Relaxed point defects in Pt2Si (I4/mmm)

Each is one defect in a periodic cell, named by the atoms that it adds and removes. Nearby atoms may have rearranged, and its site needn't be the most stable one. Unless it was free, the lattice is the bulk crystal's, which may come from another functional.

Rh in place of one Pt atom (Pt31RhSi16), relaxed in r2SCAN:
48
Lattice="0 -7.8905 -5.952 -7.8905 0 -5.952 0 7.8905 -5.952" pbc="T T T"
Si -7.885 0.043 -17.817
Pt -7.885 -1.97 -16.361
Si -5.915 -1.974 -14.876
Pt -7.885 -5.915 -13.384
Pt -7.885 -1.99 -13.375
Pt -5.918 -0.002 -13.395
Pt -7.885 1.976 -13.396
Si -7.885 -3.982 -11.866
Si -7.885 -0.003 -11.905
Si -3.944 0.005 -11.905
Si -7.885 3.954 -11.905
Rh -7.885 -5.915 -10.414
Pt -5.907 -3.937 -10.414
Pt -7.885 -1.969 -10.409
Pt -3.94 -1.97 -10.414
Pt -5.913 0.003 -10.414
Pt -1.972 -0.002 -10.414
Pt -7.885 1.976 -10.414
Pt -3.94 1.976 -10.419
Pt -5.913 3.948 -10.414
Si -5.952 -5.915 -8.963
Si -1.927 1.976 -8.963
Si -1.973 -5.915 -8.923
Si -5.915 -1.966 -8.924
Si -1.965 -1.974 -8.923
Si -5.907 1.975 -8.923
Pt -3.961 -5.915 -7.454
Pt -3.92 1.975 -7.454
Pt -1.972 -7.882 -7.433
Pt -5.918 -3.938 -7.443
Pt -1.972 -3.948 -7.433
Pt -3.94 -1.97 -7.438
Pt -7.885 -1.949 -7.422
Pt -5.909 0.008 -7.433
Pt -1.962 -0.001 -7.444
Pt -5.908 3.943 -7.433
Pt -1.962 3.952 -7.443
Pt -3.94 5.921 -7.438
Si -3.944 -3.945 -5.953
Si -3.936 0.005 -5.953
Si -3.936 3.946 -5.953
Pt -1.973 -3.937 -4.462
Pt -3.94 -1.97 -4.462
Pt -5.907 -0.002 -4.462
Pt -1.967 0.004 -4.462
Pt -3.94 1.976 -4.467
Pt -1.967 3.948 -4.462
Si -1.965 -1.966 -2.971
